Relaxed crystal structures

WRuIr2Pt (P4/nmm), relaxed in r2SCAN:
{"group": "P4/nmm", "origin": 2, "cell": {"a": 2.746, "c": 19.362}, "sites": [["W", "2c", 0.25, 0.25, 0.1505], ["Ru", "2c", 0.25, 0.25, 0.5443], ["Ir", "2c", 0.25, 0.25, 0.7534], ["Ir", "2c", 0.25, 0.25, 0.9481], ["Pt", "2c", 0.25, 0.25, 0.3532]]}

WRuIr2Pt (P21/m), relaxed in r2SCAN:
{"group": "P2_1/m", "cell": {"a": 4.779, "b": 4.39, "c": 7.305, "beta": 108.96}, "sites": [["W", "2e", 0.7334, 0.25, 0.793], ["Ir", "2e", 0.9394, 0.25, 0.2059], ["Ru", "2e", 0.1268, 0.25, 0.598], ["Pt", "2e", 0.3261, 0.25, -0.0067], ["Ir", "2e", 0.5429, 0.25, 0.4024]]}

WRuIr2Pt (C2/m), relaxed in r2SCAN:
{"group": "C2/m", "cell": {"a": 9.565, "b": 5.489, "c": 11.508, "beta": 106.14}, "sites": [["Pt", "2a", 0, 0, 0], ["Pt", "2b", 0, 0.5, 0], ["Pt", "4e", 0.25, 0.25, 0], ["W", "4i", 0.7344, 0, 0.2096], ["Ru", "4i", 0.2344, 0, 0.2065], ["Ir", "8j", 0.9859, 0.2504, 0.2074], ["W", "4i", 0.135, 0, 0.3997], ["Ru", "4i", 0.6329, 0, 0.4006], ["Ir", "8j", 0.3832, 0.2484, 0.4012]]}

WRuIr2Pt (Cm), relaxed in r2SCAN:
{"group": "Cm", "cell": {"a": 8.654, "b": 3.869, "c": 6.132, "beta": 134.92}, "sites": [["W", "2a", 0, 0, 0], ["Ir", "2a", 0.2114, 0, 0.8131], ["Ir", "2a", 0.8086, 0, 0.2032], ["Ru", "2a", 0.6014, 0, 0.3863], ["Pt", "2a", 0.3956, 0, 0.5901]]}

WRuIr2Pt (C2/m), relaxed in r2SCAN:
{"group": "C2/m", "cell": {"a": 9.563, "b": 5.481, "c": 44.327, "beta": 94.18}, "sites": [["Pt", "4i", 0.8415, 0, 0.0258], ["Pt", "4i", 0.3422, 0, 0.0267], ["Pt", "8j", 0.0918, 0.2502, 0.0267], ["Pt", "4i", 0.5258, 0, 0.0787], ["Pt", "4i", 0.0271, 0, 0.0796], ["Pt", "8j", 0.7751, 0.2513, 0.0798], ["W", "4i", 0.207, 0, 0.1302], ["Ru", "4i", 0.7087, 0, 0.1301], ["Ir", "8j", 0.4588, 0.2514, 0.1306], ["W", "4i", 0.5599, 0, 0.1786], ["Ru", "4i", 0.0579, 0, 0.1787], ["Ir", "8j", 0.8075, 0.2486, 0.1788], ["W", "4i", 0.2396, 0, 0.2284], ["Ru", "4i", 0.7419, 0, 0.2282], ["Ir", "8j", 0.4921, 0.2515, 0.2282], ["W", "4i", 0.5934, 0, 0.2777], ["Ru", "4i", 0.0907, 0, 0.2777], ["Ir", "8j", 0.8411, 0.2483, 0.2777], ["W", "4i", 0.2728, 0, 0.327], ["Ru", "4i", 0.7755, 0, 0.3271], ["Ir", "8j", 0.5252, 0.2517, 0.3271], ["W", "4i", 0.6267, 0, 0.3765], ["Ru", "4i", 0.1243, 0, 0.3765], ["Ir", "8j", 0.8744, 0.2484, 0.3765], ["W", "4i", 0.3063, 0, 0.4259], ["Ru", "4i", 0.8087, 0, 0.4259], ["Ir", "8j", 0.5586, 0.2516, 0.4259], ["W", "4i", 0.6602, 0, 0.4753], ["Ru", "4i", 0.1578, 0, 0.4753], ["Ir", "8j", 0.9079, 0.2485, 0.4753]]}

WRuIr2Pt (P21/m), relaxed in r2SCAN:
{"group": "P2_1/m", "cell": {"a": 5.491, "b": 22.016, "c": 5.534, "beta": 120.07}, "sites": [["Ru", "2e", 0.3311, 0.25, 0.6651], ["Ir", "2e", 0.8322, 0.25, 0.6673], ["Ru", "2e", 0.3292, 0.25, 0.164], ["Ir", "2e", 0.8322, 0.25, 0.1641], ["W", "4f", 0.6721, 0.1524, 0.3367], ["Ir", "4f", 0.172, 0.1506, 0.3372], ["Pt", "4f", 0.6665, 0.1484, 0.8329], ["Ir", "4f", 0.1717, 0.1504, 0.834], ["W", "4f", 0.3207, 0.0491, 0.66], ["Ru", "4f", 0.8353, 0.0505, 0.6675], ["Pt", "4f", 0.3338, 0.05, 0.1673], ["Ir", "4f", 0.835, 0.0501, 0.1676]]}

WRuIr2Pt (Cm), relaxed in r2SCAN:
{"group": "Cm", "cell": {"a": 9.562, "b": 5.482, "c": 44.32, "beta": 94.15}, "sites": [["Pt", "2a", 0.8415, 0, 0.0263], ["W", "2a", 0.3422, 0, 0.0265], ["Pt", "4b", 0.0906, 0.2506, 0.0265], ["Pt", "2a", 0.5226, 0, 0.0774], ["Pt", "2a", 0.0266, 0, 0.0802], ["Pt", "4b", 0.7758, 0.2546, 0.0777], ["Ru", "2a", 0.2095, 0, 0.13], ["Pt", "2a", 0.7082, 0, 0.1303], ["Ir", "4b", 0.4586, 0.2504, 0.1308], ["W", "2a", 0.5609, 0, 0.1796], ["Ru", "2a", 0.0611, 0, 0.1787], ["Ir", "4b", 0.8094, 0.2517, 0.18], ["W", "2a", 0.2426, 0, 0.2288], ["Ru", "2a", 0.7444, 0, 0.2283], ["Ir", "4b", 0.495, 0.2528, 0.2285], ["W", "2a", 0.596, 0, 0.2782], ["Ru", "2a", 0.0931, 0, 0.2778], ["Ir", "4b", 0.8433, 0.2483, 0.278], ["W", "2a", 0.2752, 0, 0.3275], ["Ru", "2a", 0.7781, 0, 0.3274], ["Ir", "4b", 0.528, 0.2518, 0.3274], ["W", "2a", 0.6291, 0, 0.3769], ["Ru", "2a", 0.1266, 0, 0.3768], ["Ir", "4b", 0.8766, 0.2484, 0.3768], ["W", "2a", 0.3085, 0, 0.4263], ["Ru", "2a", 0.811, 0, 0.4263], ["Ir", "4b", 0.5608, 0.2516, 0.4262], ["W", "2a", 0.6622, 0, 0.4757], ["Ru", "2a", 0.1599, 0, 0.4756], ["Ir", "4b", 0.91, 0.2485, 0.4756], ["W", "2a", 0.3417, 0, 0.525], ["Ru", "2a", 0.8441, 0, 0.525], ["Ir", "4b", 0.0939, 0.2485, 0.525], ["W", "2a", 0.6954, 0, 0.5744], ["Ru", "2a", 0.193, 0, 0.5744], ["Ir", "4b", 0.4431, 0.2515, 0.5745], ["W", "2a", 0.3748, 0, 0.6238], ["Ru", "2a", 0.8773, 0, 0.6238], ["Ir", "4b", 0.1272, 0.2485, 0.6239], ["W", "2a", 0.7285, 0, 0.6733], ["Ru", "2a", 0.2259, 0, 0.6733], ["Ir", "4b", 0.4761, 0.2517, 0.6733], ["W", "2a", 0.4078, 0, 0.7226], ["Ru", "2a", 0.9106, 0, 0.7227], ["Ir", "4b", 0.1602, 0.2483, 0.7227], ["W", "2a", 0.7615, 0, 0.772], ["Ru", "2a", 0.2592, 0, 0.7722], ["Ir", "4b", 0.509, 0.2515, 0.7722], ["W", "2a", 0.4408, 0, 0.8217], ["Ru", "2a", 0.9433, 0, 0.8217], ["Ir", "4b", 0.1936, 0.2485, 0.8216], ["W", "2a", 0.7942, 0, 0.8702], ["Ru", "2a", 0.2925, 0, 0.8706], ["Ir", "4b", 0.5421, 0.2499, 0.8695], ["Pt", "2a", 0.4752, 0, 0.9218], ["Pt", "2a", 0.9752, 0, 0.9207], ["Pt", "4b", 0.2269, 0.2514, 0.9209], ["Pt", "2a", 0.1603, 0, 0.9758], ["Pt", "2a", 0.6579, 0, 0.9731], ["Pt", "4b", 0.9075, 0.2522, 0.9749]]}

WRuIr2 (P4/mmm), relaxed in r2SCAN:
{"group": "P4/mmm", "cell": {"a": 3.839, "c": 3.887}, "sites": [["W", "1a", 0, 0, 0], ["Ru", "1c", 0.5, 0.5, 0], ["Ir", "2e", 0, 0.5, 0.5]]}

WRuIr2Pt (P21/m), relaxed in r2SCAN:
{"group": "P2_1/m", "cell": {"a": 5.495, "b": 4.395, "c": 24.138, "beta": 96.33}, "sites": [["W", "2e", 0.0322, 0.25, 0.3138], ["W", "2e", 0.0315, 0.25, 0.8204], ["W", "2e", 0.4319, 0.25, 0.1135], ["W", "2e", 0.4363, 0.25, 0.622], ["Ru", "2e", 0.5309, 0.25, 0.3116], ["Ru", "2e", 0.63, 0.25, 0.0172], ["Ru", "2e", 0.8352, 0.25, 0.9169], ["Ru", "2e", 0.9376, 0.25, 0.6213], ["Ir", "2e", 0.1352, 0.25, 0.016], ["Ir", "2e", 0.2339, 0.25, 0.2143], ["Ir", "2e", 0.2339, 0.25, 0.7194], ["Ir", "2e", 0.3308, 0.25, 0.9178], ["Ir", "2e", 0.5336, 0.25, 0.8193], ["Ir", "2e", 0.7325, 0.25, 0.2142], ["Ir", "2e", 0.7342, 0.25, 0.7196], ["Ir", "2e", 0.9335, 0.25, 0.1142], ["Pt", "2e", 0.1386, 0.25, 0.5221], ["Pt", "2e", 0.328, 0.25, 0.412], ["Pt", "2e", 0.6339, 0.25, 0.5229], ["Pt", "2e", 0.8313, 0.25, 0.4117]]}
